Relaxed structures: amorphous SiO2/HfO2 with an oxide layer of 75% Ti and 25% Po

Each slab has the added oxide between SiO2 below and HfO2 above. Learned potentials melted, quenched and relaxed it. DFT then relaxed only its middle, for up to 12 steps.

A slab (Hf24O112Po2Si24Ti6), relaxed in r2SCAN:
168
Lattice="10.5 0 0 0 10.5 0 0 0 29" pbc="T T F"
O 1.498 8.148 5.115
O 4.139 8.991 5.245
O 9.318 9.075 5.217
O 3.448 6.298 5.535
O 6.758 9.815 5.484
Si 2.994 7.885 5.718
Si 0.307 8.926 5.906
O 0.81 10.486 6.009
Si 8.231 9.89 6.143
Si 5.265 9.789 6.171
O 5.073 0.924 6.345
O 8.931 0.849 6.535
O 4.364 3.748 6.576
O 0.397 2.699 6.787
Si 3.603 5.219 6.796
Si 0.012 1.104 6.898
Si 4.455 2.186 7.182
O 2.082 4.79 7.226
O 2.825 8.132 7.326
O 10.45 8.149 7.324
O 2.952 1.601 7.381
O 5.263 8.869 7.548
O 8.076 9.159 7.576
Si 1.056 3.74 7.896
O 4.382 6.175 7.904
O 8.307 6.559 7.995
Si 4.171 7.804 8.184
Si 9.045 8.014 8.154
O 0.596 0.721 8.396
O 5.297 2.321 8.581
Si 2.056 1.378 8.714
O 6.665 4.502 8.696
O 10.365 4.466 8.703
O 1.806 2.921 9.111
Si 7.529 5.789 9.221
Si 6.334 3.127 9.477
O 2.855 0.316 9.647
O 7.645 2.251 9.83
O 4.209 8.01 9.771
O 9.079 8.303 9.758
O 6.455 6.705 10.049
Si 10.241 5.026 10.25
O 8.634 5.375 10.349
O 0.633 6.379 10.548
O 4.052 5.599 10.702
Si 4.979 6.932 10.705
O 5.604 3.507 10.89
Si 2.722 10.156 11.142
O 8.937 0.273 11.232
O 1.977 8.708 11.155
Si 7.95 1.557 11.284
O 0.099 3.877 11.312
Ti 8.788 8.967 11.429
O 2.976 3.326 11.51
Si 4.293 4.246 11.541
Si 1.046 7.479 11.709
O 6.504 1.007 11.774
O 1.821 0.826 11.856
O 4.143 10.119 11.917
O 8.606 2.743 12.197
O 5.129 7.409 12.224
O 10.189 8.235 12.248
Si 2.38 2.191 12.504
O 7.386 8.57 12.587
Si 10.017 3.464 12.841
O 4.802 4.598 13.04
O 1.682 6.708 12.986
O 1.048 2.732 13.3
Po 6.832 4.52 13.305
Po 5.244 0.659 13.359
O 9.891 5.021 13.443
Si 6.163 7.851 13.394
O 3.59 1.894 13.537
O 6.425 2.52 14.006
O 6.59 6.519 14.234
O 9.516 2.8 14.394
Ti 0.771 5.86 14.376
O 5.435 8.852 14.464
O 0.369 0.347 15.04
O 7.975 0.49 15.176
Ti 0.597 2.038 15.213
O 7.42 4.423 15.229
Ti 7.815 2.286 15.312
O 1.63 4.553 15.3
O 4.521 5.125 15.719
O 0.325 7.021 15.651
O 4.24 0.292 15.887
O 2.285 2.148 16.15
Ti 4.854 9.049 16.329
Hf 6.257 5.672 16.398
Hf 9.396 10.298 16.426
O 9.871 2.055 16.716
Hf 3.076 4.222 16.697
O 8.719 8.42 16.696
O 6.139 7.627 16.846
Si 3.521 1.358 16.901
O 7.033 2.373 16.876
O 3.299 8.316 16.934
O 4.411 2.675 17.255
Hf 10.359 7.492 17.538
O 2.564 5.899 17.727
O 0.479 9.578 17.662
O 7.636 4.958 17.849
O 5.536 9.743 17.91
O 10.218 5.515 18.137
O 8.258 10.427 18.14
O 5.122 4.953 18.184
Si 2.963 7.393 18.218
O 3.077 0.642 18.287
Hf 10.107 3.253 18.362
O 1.584 3.681 18.393
Hf 7.259 8.549 18.4
Hf 6.302 3.208 18.503
O 1.51 7.596 18.999
O 8.948 7.535 19.083
O 8.3 2.63 19.205
O 0.115 1.522 19.34
O 4.136 7.345 19.299
Hf 1.307 10.333 19.402
O 5.551 1.81 19.615
Hf 1.482 5.328 19.596
Hf 8.328 5.688 19.615
O 6.621 6.934 19.619
Hf 4.846 0.047 19.688
Hf 8.694 0.748 19.864
Ti 5.052 5.809 19.875
O 10.15 4.449 20.245
O 6.6 4.489 20.244
O 3.301 4.805 20.234
O 6.766 9.75 20.165
O 3.07 9.712 20.271
O 10.096 9.749 20.276
O 1.419 0.416 21.876
O 4.904 0.409 21.87
O 8.424 0.411 21.875
O 1.42 5.665 21.871
O 4.92 5.661 21.874
O 8.402 5.664 21.876
O 1.414 3.142 22.073
O 4.913 3.132 22.057
O 8.408 3.138 22.063
O 1.419 8.388 22.063
O 4.917 8.384 22.065
O 8.42 8.388 22.073
Hf 3.167 4.255 22.354
Hf 6.659 4.258 22.358
Hf 10.161 4.253 22.356
Hf 3.167 9.506 22.356
Hf 6.666 9.499 22.355
Hf 10.17 9.507 22.362
Hf 1.415 1.67 23.459
Hf 4.911 1.669 23.452
Hf 8.411 1.672 23.454
Hf 1.419 6.922 23.454
Hf 4.916 6.918 23.458
Hf 8.415 6.917 23.46
O 3.163 0.378 23.831
O 6.661 0.378 23.818
O 10.169 0.379 23.833
O 3.168 5.628 23.826
O 6.661 5.626 23.836
O 10.164 5.628 23.822
O 3.168 2.82 23.882
O 6.658 2.818 23.882
O 10.157 2.819 23.881
O 3.166 8.07 23.884
O 6.665 8.068 23.885
O 10.171 8.068 23.885

A slab (Hf24O112Po2Si24Ti6), relaxed in r2SCAN:
168
Lattice="10.5 0 0 0 10.5 0 0 0 29" pbc="T T F"
O 9.98 6.447 5.138
O 8.835 9.25 5.158
O 1.002 4.284 5.484
O 8.344 1.584 5.565
Si 9.176 7.733 5.776
O 4.013 0.08 5.939
O 3.7 4.014 5.901
O 8.813 4.104 5.879
O 5.351 8.254 5.932
O 2.123 1.965 6.004
Si 10.143 5.045 5.978
O 7.734 7.048 5.968
Si 8.335 0.041 6.087
O 6.27 3.27 6.15
Si 2.203 3.553 6.309
Si 7.845 2.907 6.4
O 1.362 9.98 6.363
O 6.756 10.362 6.427
O 5.545 5.747 6.519
Si 2.582 0.539 6.592
Si 6.294 7.138 6.649
Si 5.262 9.753 6.555
Si 5.084 4.227 6.718
O 10.095 8.07 7.073
O 9.394 0.018 7.342
Si 0.196 9.522 7.428
O 10.331 5.324 7.58
O 1.98 3.914 7.898
O 7.871 2.614 8.015
O 4.989 9.603 8.142
O 2.798 0.661 8.191
O 6.611 7.559 8.197
O 4.756 4.007 8.287
Si 0.583 4.335 8.627
O 10.26 2.956 8.8
O 0.914 9.46 8.877
Si 5.274 8.33 9.043
Si 2.547 9.723 9.136
O 3.519 8.288 9.224
Si 8.746 2.863 9.364
Si 4.599 4.101 9.906
O 0.761 5.181 9.969
O 8.306 4.238 10.106
O 3.286 4.897 10.389
O 6.052 8.571 10.41
O 8.788 1.716 10.518
O 5.845 4.948 10.482
O 4.504 2.637 10.639
O 2.623 10.225 10.649
Si 1.91 5.333 11.087
Si 7.234 4.65 11.28
O 5.395 0.354 11.522
O 0.575 1.01 11.66
O 1.986 6.828 11.672
Si 5.663 9.283 11.808
Si 9.581 1.53 11.921
Si 4.522 1.654 11.906
Si 1.912 0.209 12.006
O 7.029 3.383 12.249
O 7.659 5.943 12.154
O 4.331 8.497 12.217
O 1.459 4.321 12.29
O 3.055 1.24 12.564
O 8.78 0.418 12.763
O 9.743 2.934 12.793
O 6.909 9.092 12.811
Ti 2.783 7.957 12.856
O 1.699 9.476 13.027
Si 0.206 4.151 13.298
O 5.025 2.187 13.365
O 9.942 5.577 13.673
Si 8.049 9.813 13.717
Hf 7.914 6.504 14.016
Po 6.967 2.64 14.249
O 3.333 6.956 14.208
O 8.92 8.5 14.221
O 6.049 6.857 14.51
O 4.561 9.905 14.555
Ti 4.19 0.986 14.774
O 0.79 3.986 14.809
O 7.445 4.616 14.857
O 4.405 4.712 14.893
O 7.515 0.176 14.968
Si 4.608 6.319 15.02
O 10.261 0.269 15.395
O 2.488 1.228 15.483
Ti 0.247 5.776 15.543
O 0.958 7.466 15.491
Ti 10.343 9.069 15.746
O 5.453 2.014 15.877
O 8.488 2.587 15.924
Po 2.833 3.724 15.985
O 9.036 6.309 16.022
O 4.31 6.716 16.555
Hf 8.62 0.746 16.684
Ti 8.1 4.337 16.711
O 1.762 5.427 16.671
O 9.056 9.155 16.998
Ti 1.884 0.875 17.223
O 1.213 9.506 17.188
O 1.315 2.612 17.327
O 9.693 4.33 17.627
O 7.135 5.788 17.601
Hf 2.067 7.428 17.582
O 3.986 3.635 17.702
O 3.664 0.878 17.761
O 6.976 3.375 17.855
O 7.075 0.638 17.973
O 3.66 8.669 17.971
Hf 5.42 1.991 18.129
Hf 8.602 7.22 18.145
O 6.809 8.295 18.062
O 9.915 1.021 18.314
Hf 5.133 7.173 18.331
O 0.155 7.487 18.278
O 3.031 6.256 18.862
Hf 0 2.958 18.961
Hf 0.211 9.548 19.223
O 1.703 0.531 19.256
Hf 3.572 4.487 19.525
Hf 7.173 4.651 19.522
Hf 6.831 9.756 19.474
Hf 3.486 10.007 19.479
O 5.371 5.68 19.617
O 5.255 0.564 19.655
O 8.446 6.152 19.748
O 8.772 8.918 19.736
O 5.258 3.18 19.877
O 8.737 3.207 19.941
O 1.776 3.453 19.862
O 1.848 8.588 19.892
O 5.208 8.534 19.97
O 0.014 4.474 21.572
O 3.513 4.473 21.576
O 7.017 4.477 21.578
O 0.019 9.723 21.585
O 3.528 9.727 21.583
O 7.023 9.728 21.588
O 0.019 1.949 21.767
O 3.519 1.95 21.773
O 7.019 1.954 21.779
O 0.019 7.202 21.771
O 3.519 7.203 21.77
O 7.019 7.204 21.777
Hf 1.768 3.068 22.057
Hf 5.268 3.069 22.064
Hf 8.77 3.069 22.06
Hf 1.77 8.319 22.065
Hf 5.27 8.32 22.07
Hf 8.77 8.322 22.07
Hf 0.021 0.487 23.163
Hf 3.52 0.485 23.164
Hf 7.02 0.486 23.169
Hf 0.017 5.732 23.155
Hf 3.515 5.733 23.157
Hf 7.017 5.734 23.162
O 1.766 4.443 23.526
O 5.266 4.443 23.531
O 8.768 4.445 23.529
O 1.772 9.694 23.534
O 5.271 9.696 23.539
O 8.771 9.695 23.542
O 1.767 1.636 23.588
O 5.267 1.636 23.593
O 8.774 1.637 23.59
O 1.768 6.883 23.586
O 5.265 6.882 23.593
O 8.77 6.884 23.59

A slab (Hf24O112Po2Si24Ti6), relaxed in r2SCAN:
168
Lattice="10.5 0 0 0 10.5 0 0 0 29" pbc="T T F"
O 6.786 10.088 5.187
O 1.712 0.873 5.315
O 9.535 0.22 5.392
O 4.285 0.281 5.38
O 4.627 8.132 5.446
O 7.779 2.079 5.746
O 3.583 2.873 5.739
O 4.343 5.45 5.694
O 2.183 6.984 5.761
Si 5.308 9.598 5.797
Si 8.001 0.454 5.925
Si 3.167 1.306 5.948
Si 0.483 0.132 6.127
O 9.868 6.897 6.071
Si 3.774 6.914 6.158
O 8.024 4.979 6.338
O 0.832 9.074 6.4
Si 4.42 4.039 6.521
Si 0.841 7.464 6.549
Si 7.532 3.424 6.67
O 5.934 3.531 6.728
Si 8.569 6.41 6.96
O 7.524 7.674 7.202
O 5.565 9.463 7.394
O 7.997 10.326 7.454
O 0.487 0.898 7.573
O 3.092 1.121 7.553
O 3.866 6.94 7.802
O 8.294 2.97 8.021
O 3.903 4.361 8.036
Si 7.041 9.083 7.956
O 1.005 6.893 8.073
Si 1.804 0.98 8.518
O 9.058 6.115 8.471
Si 3.947 5.738 8.909
Si 10.331 6.868 9.19
O 1.746 2.433 9.332
O 9.903 8.435 9.358
Si 7.803 3.028 9.545
O 2.024 10.206 9.472
O 6.917 4.347 9.624
O 6.973 8.87 9.575
O 2.539 5.326 9.798
O 5.117 6.14 9.881
O 7.115 1.602 10.018
O 9.496 0.356 10.312
Si 2.258 3.637 10.274
Si 6.379 5.471 10.621
O 0.418 6.332 10.588
O 2.626 7.812 10.635
O 8.946 2.9 10.745
O 3.795 3.404 10.746
Si 9.815 9.325 10.699
O 7.453 6.604 10.898
Si 2.194 9.365 10.851
Si 8.421 1.335 10.998
Si 7.176 8.217 11.089
Si 1.957 6.453 11.319
O 1.251 3.908 11.498
O 0.701 9.32 11.53
O 8.633 8.751 11.627
O 5.814 4.713 11.94
O 3.182 10.133 11.854
Si 4.237 4.247 12.079
O 3.35 5.66 12.156
O 6.071 8.425 12.213
O 8.059 0.873 12.474
O 1.441 6.841 12.857
Ti 0.459 4.019 13.228
O 4.102 3.28 13.29
O 9.389 4.909 13.691
O 0.141 2.389 13.843
Hf 3.462 10.054 13.769
Si 8.256 0.202 13.955
O 6.982 6.339 14.06
O 3.981 8.07 14.111
Po 7.473 4.429 14.197
O 1.822 4.535 14.231
Ti 2.876 6.379 14.219
O 9.833 10.423 14.233
Hf 6.102 8.072 14.316
O 7.697 9.238 14.272
O 5.281 0.001 14.418
O 1.602 9.619 14.438
O 2.703 1.365 14.562
Po 0.091 8.23 14.59
Ti 0.882 0.978 14.807
O 7.516 1.335 14.868
O 4.094 5.36 15.003
Hf 3.458 3.379 15.209
Si 5.975 1.109 15.428
O 5.258 2.541 15.535
O 1.707 7.13 15.497
O 7.623 4.357 16.132
O 6.298 7.835 16.388
O 0.731 0.977 16.535
O 10.353 8.537 16.532
O 6.05 0.406 16.845
O 2.32 3.903 16.788
Hf 1.355 7.642 17.65
O 3.316 1.624 17.773
O 0.35 5.814 17.831
O 8.166 6.244 18.002
Ti 6.855 7.675 18.045
O 2.411 9.439 18.04
Ti 1.664 0.867 18.146
O 8.399 2.461 18.103
Hf 7.212 4.322 18.104
O 2.804 6.217 18.063
Ti 1.635 4.503 18.316
O 7.742 9.441 18.26
Hf 6.926 0.979 18.495
O 5.749 5.631 18.517
O 1.066 2.617 18.602
O 5.858 2.842 18.638
O 5.239 8.069 19.035
O 0.082 0.48 19.252
O 0.11 7.933 19.252
Hf 4.104 2.298 19.453
Hf 9.533 6.083 19.509
Hf 4.144 6.209 19.496
Hf 3.871 9.5 19.534
O 5.301 0.533 19.612
Hf 9.771 2.514 19.583
Hf 9.264 9.44 19.596
O 3.188 4.241 19.771
O 0.203 4.403 19.841
O 8.172 4.338 19.934
O 2.756 0.746 20.055
O 8.212 0.777 20.102
O 8.158 7.696 20.101
O 2.919 7.793 20.12
O 4.073 2.511 21.679
O 9.324 2.507 21.675
O 4.074 6.01 21.678
O 9.322 6.006 21.676
O 4.073 9.508 21.678
O 9.322 9.506 21.676
O 1.545 2.507 21.875
O 6.795 2.507 21.873
O 1.545 6.009 21.873
O 6.794 6.007 21.871
O 1.545 9.509 21.874
O 6.794 9.507 21.871
Hf 2.657 0.759 22.162
Hf 7.907 0.757 22.158
Hf 2.658 4.26 22.162
Hf 7.908 4.257 22.158
Hf 2.659 7.759 22.161
Hf 7.907 7.758 22.159
Hf 0.07 2.507 23.262
Hf 5.322 2.507 23.263
Hf 0.07 6.006 23.262
Hf 5.321 6.006 23.262
Hf 0.071 9.506 23.263
Hf 5.321 9.506 23.263
O 4.024 0.76 23.636
O 9.273 0.76 23.634
O 4.024 4.264 23.638
O 9.274 4.259 23.634
O 4.024 7.76 23.637
O 9.273 7.758 23.634
O 1.216 0.757 23.686
O 6.466 0.757 23.684
O 1.214 4.257 23.684
O 6.466 4.256 23.684
O 1.216 7.758 23.686
O 6.467 7.756 23.682

A slab (Hf24O112Po2Si24Ti6), relaxed in r2SCAN:
168
Lattice="10.5 0 0 0 10.5 0 0 0 29" pbc="T T F"
O 10.209 9.089 5.287
O 7.659 10.104 5.277
O 9.969 1.146 5.374
O 5.818 1.536 5.391
O 5.078 9.391 5.352
O 4.571 6.675 5.468
O 2.568 8.235 5.487
O 1.618 2.688 5.637
O 4.926 4.071 5.838
Si 9.177 10.267 5.807
Si 6.171 0 5.853
O 2.42 5.132 5.878
Si 4.148 8.184 5.941
O 7.561 3.459 6.026
Si 1.2 8.951 6.001
O 1.77 10.483 6.013
Si 0.911 1.338 6.143
Si 6.017 2.934 6.231
Si 4.015 5.354 6.256
Si 1.333 4.062 6.472
O 10.188 4.301 6.478
Si 8.727 3.839 7.116
O 0.701 8.116 7.305
O 9.097 10.41 7.447
O 6.209 0.022 7.483
O 4.386 8.223 7.564
O 0.667 1.459 7.743
O 5.759 2.565 7.802
O 4.184 5.686 7.865
O 1.819 3.884 7.993
O 8.077 5.046 7.977
O 8.884 2.545 8.089
Si 9.695 1.157 8.333
Si 5.887 1.155 8.592
Si 4.749 7.035 8.624
O 6.361 6.863 8.834
O 9.42 7.279 8.841
Si 0.97 7.788 8.84
Si 8.063 6.38 8.975
O 1.659 6.372 9.141
O 4.425 0.779 9.156
Si 1.661 4.719 9.404
O 9.883 0.61 9.835
O 6.905 1.283 9.827
O 1.078 8.957 9.889
O 1.989 0.837 10.042
O 0.215 4.444 10.146
O 4.123 7.443 10.064
O 2.943 4.293 10.303
O 5.647 3.569 10.437
Si 3.53 0.733 10.482
O 8.275 5.756 10.515
Si 0.721 10.463 10.485
O 8.391 3.2 10.628
Si 6.915 2.596 10.8
Si 9.261 4.526 10.911
Si 4.158 3.577 11.151
O 3.807 9.835 11.246
O 3.817 2.01 11.419
Si 3.918 8.242 11.462
O 0.565 10.466 12.068
O 2.581 7.691 12.189
O 6.705 2.121 12.32
O 4.324 4.342 12.542
O 9.471 4.484 12.547
O 5.11 8.005 12.548
O 0.008 6.986 12.886
Ti 0.058 0.893 13.575
Ti 1.707 7.017 13.611
Si 7.346 1.676 13.717
O 8.96 1.775 13.684
O 1.197 2.246 13.75
Po 9.165 5.905 13.919
O 7.042 0.078 13.96
O 9.598 9.456 14.046
Ti 5.527 7.542 14.24
O 2.941 5.811 14.316
O 5.801 5.84 14.297
Ti 4.252 4.598 14.351
O 7.299 8.159 14.639
Si 8.121 9.603 14.649
O 3.793 2.758 14.692
O 6.656 2.477 14.917
O 0.443 5.489 14.894
O 1.636 8.193 14.978
O 0.741 0.458 15.337
Hf 2.068 2.027 15.563
O 4.488 7.863 15.775
Hf 0.255 9.145 15.975
O 8.148 5.122 16.095
O 8.583 10.088 16.159
O 3.516 0.773 16.269
Hf 5.194 2.35 16.259
O 4.554 4.386 16.308
O 9.511 7.542 16.288
O 1.857 3.887 16.44
Si 0.971 5.237 16.414
Po 7.657 7.037 16.859
O 2.051 6.252 17.163
Ti 3.495 7.606 17.237
O 10.294 5.136 17.497
O 6.131 0.973 17.572
O 1.365 1.713 17.699
O 6.455 3.391 17.69
O 1.402 9.233 17.699
O 9.059 2.112 17.851
Hf 8.032 0.318 17.973
Hf 8.372 4.009 17.965
Hf 3.373 4.455 18.047
O 3.908 2.455 18.064
O 7.164 8.969 18.084
O 4.467 6.338 18.181
Hf 2.985 0.459 18.259
O 4.024 9.024 18.265
O 7.821 5.942 18.591
O 9.75 0.01 19.138
O 9.887 7.616 19.186
Hf 0.154 1.881 19.255
Hf 5.628 2.308 19.363
Hf 5.717 9.403 19.44
O 1.922 4.457 19.518
Hf 5.972 5.63 19.513
Hf 0.35 5.71 19.452
Ti 0.539 8.905 19.482
O 9.82 3.898 19.568
O 4.592 4.156 19.649
O 4.449 0.583 19.682
O 1.687 0.468 19.897
O 7.043 0.544 19.872
O 7.132 3.903 19.933
O 1.749 7.488 19.914
O 6.314 7.535 19.999
O 0.565 2.244 21.531
O 5.815 2.246 21.535
O 0.57 5.747 21.534
O 5.818 5.745 21.534
O 0.568 9.249 21.534
O 5.818 9.247 21.535
O 3.093 2.246 21.733
O 8.344 2.245 21.73
O 3.097 5.744 21.732
O 8.346 5.745 21.729
O 3.096 9.246 21.732
O 8.345 9.246 21.738
Hf 1.982 0.494 22.017
Hf 7.233 0.495 22.02
Hf 1.983 3.995 22.018
Hf 7.232 3.995 22.017
Hf 1.984 7.495 22.017
Hf 7.234 7.495 22.019
Hf 4.568 2.245 23.122
Hf 9.819 2.244 23.118
Hf 4.57 5.744 23.121
Hf 9.819 5.744 23.119
Hf 4.57 9.245 23.12
Hf 9.822 9.244 23.122
O 0.618 0.496 23.491
O 3.425 0.496 23.544
O 5.866 0.497 23.493
O 8.676 0.497 23.546
O 0.615 3.995 23.489
O 3.423 3.996 23.547
O 5.865 3.994 23.491
O 8.674 3.995 23.542
O 0.617 7.496 23.49
O 3.426 7.496 23.543
O 5.867 7.493 23.492
O 8.676 7.492 23.545

A slab (Hf24O112Po2Si24Ti6), relaxed in r2SCAN:
168
Lattice="10.5 0 0 0 10.5 0 0 0 30" pbc="T T F"
O 7.376 3.233 5.451
O 6.539 0.26 5.859
Si 7.037 1.801 6.236
O 9.09 5.178 6.351
O 6.461 5.6 6.405
Si 7.638 4.477 6.492
O 8.537 1.467 6.764
O 10.352 9.984 6.82
O 4.227 7.091 6.865
O 6.605 8.215 6.923
O 0.634 2.072 7.044
O 5.668 2.308 6.976
O 10.481 7.232 7.079
Si 6.073 9.755 7.075
Si 5.798 6.813 7.234
O 4.453 9.65 7.212
O 2.06 8.692 7.346
Si 9.944 0.983 7.35
O 3.15 3.108 7.441
O 0.946 4.693 7.452
Si 10.15 5.696 7.476
Si 0.469 8.68 7.596
Si 3.575 8.362 7.682
Si 1.544 3.213 7.782
O 7.687 3.846 7.99
Si 4.573 2.698 8.102
O 6.627 10.364 8.491
O 5.784 6.479 8.841
O 9.738 0.863 8.951
O 5.279 3.87 9.016
O 9.519 5.755 8.969
O 4.537 1.378 9.057
O 0.088 8.867 9.178
O 3.736 7.984 9.271
O 1.504 2.949 9.369
Si 6.876 3.673 9.374
Si 5.978 0.838 9.623
O 6.98 2.116 9.774
Si 10.467 10.291 9.905
Si 4.942 7.213 10.047
O 1.444 0.388 10.247
O 7.493 4.782 10.383
Si 9.027 5.346 10.479
Si 1.557 1.968 10.663
O 6.044 8.102 10.828
O 5.905 0.165 11.067
O 9.455 10.059 11.106
O 4.135 6.416 11.199
O 2.989 2.226 11.364
O 9.785 4.225 11.384
O 9.337 6.646 11.401
O 1.519 6.703 11.579
O 0.323 2.078 11.726
Si 6.159 9.307 11.903
O 7.95 2.528 12.176
Si 9.55 2.914 12.345
Si 2.936 6.168 12.25
Si 0.103 6.831 12.408
O 3.074 4.572 12.531
O 5.275 2.89 12.577
Si 3.659 3.062 12.564
Si 9.198 9.597 12.6
O 7.605 9.3 12.656
O 10.185 8.327 13.041
O 4.967 9.259 12.997
Si 6.771 2.911 13.269
O 9.784 0.246 13.579
O 0.418 5.931 13.718
O 5.368 6.667 13.739
O 2.873 6.916 13.746
O 3.002 2.396 13.907
O 7.039 4.366 13.88
O 9.657 2.781 13.973
Ti 4.512 8.159 14.364
O 6.979 1.846 14.513
O 8.23 6.949 14.476
Ti 6.741 5.978 14.694
Po 1.425 0.365 14.82
Ti 8.82 1.356 14.959
Ti 1.67 5.988 15.152
O 3.209 9.526 15.316
Si 3.181 2.957 15.445
Hf 9.572 8.014 15.412
O 8.424 9.824 15.42
O 2.276 4.309 15.569
O 0.866 9.06 15.595
O 4.731 3.214 15.667
O 5.68 8.403 15.671
O 10.461 1.113 16.037
O 0.323 6.534 16.192
O 2.589 1.634 16.262
O 6.373 5.896 16.448
O 2.865 6.989 16.526
O 8.367 2.105 16.672
Hf 6.129 2.353 16.802
Hf 7.056 9.274 16.803
Ti 2.535 8.792 16.881
O 6.146 0.423 16.953
O 8.758 7.856 17.18
Ti 9.627 1.388 17.897
O 3.87 9.624 17.963
O 1.375 9.91 17.986
O 6.675 3.725 18.128
O 4.544 2.032 18.194
O 1.192 4.671 18.238
O 4.368 4.765 18.235
O 8.524 10.409 18.197
Hf 6.026 5.994 18.388
Hf 2.812 1.051 18.471
O 0.949 1.853 18.506
Po 9.859 6.344 18.535
Hf 2.77 5.896 18.556
O 6.589 8.275 18.674
O 7.965 5.707 18.896
O 1.553 7.487 18.977
O 9.322 2.629 19.221
O 4.375 7.148 19.216
Hf 4.686 9.025 19.727
Hf 4.693 3.388 19.829
Hf 1.006 3.499 19.816
O 9.62 7.923 19.841
Hf 0.914 9.168 19.848
Hf 8.085 9.328 19.836
Hf 7.781 3.754 19.861
O 2.827 2.401 20.019
O 2.816 10.103 20.237
O 6.354 2.466 20.347
O 9.931 4.942 20.301
O 2.665 4.969 20.334
O 6.064 5.069 20.324
O 6.266 10.13 20.345
O 9.842 10.375 20.353
O 1.022 3.821 21.97
O 4.516 3.822 21.969
O 8.019 3.826 21.964
O 1.017 9.072 21.967
O 4.525 9.073 21.965
O 8.015 9.074 21.967
O 1.018 1.097 22.167
O 4.521 1.097 22.161
O 8.019 1.102 22.152
O 1.021 6.347 22.163
O 4.519 6.349 22.159
O 8.018 6.35 22.16
Hf 6.268 5.234 22.45
Hf 6.271 10.482 22.45
Hf 2.77 5.232 22.455
Hf 9.769 5.236 22.45
Hf 2.768 10.485 22.45
Hf 9.767 10.484 22.451
Hf 8.019 2.568 23.546
Hf 4.521 7.818 23.55
Hf 1.019 2.57 23.554
Hf 4.521 2.567 23.552
Hf 1.019 7.819 23.55
Hf 8.018 7.819 23.551
O 2.768 3.86 23.928
O 6.267 3.859 23.92
O 9.767 3.862 23.922
O 2.769 9.111 23.919
O 6.268 9.111 23.925
O 9.764 9.112 23.922
O 2.771 1.419 23.978
O 6.274 1.417 23.975
O 9.764 1.421 23.977
O 2.771 6.671 23.978
O 6.268 6.668 23.977
O 9.769 6.67 23.976
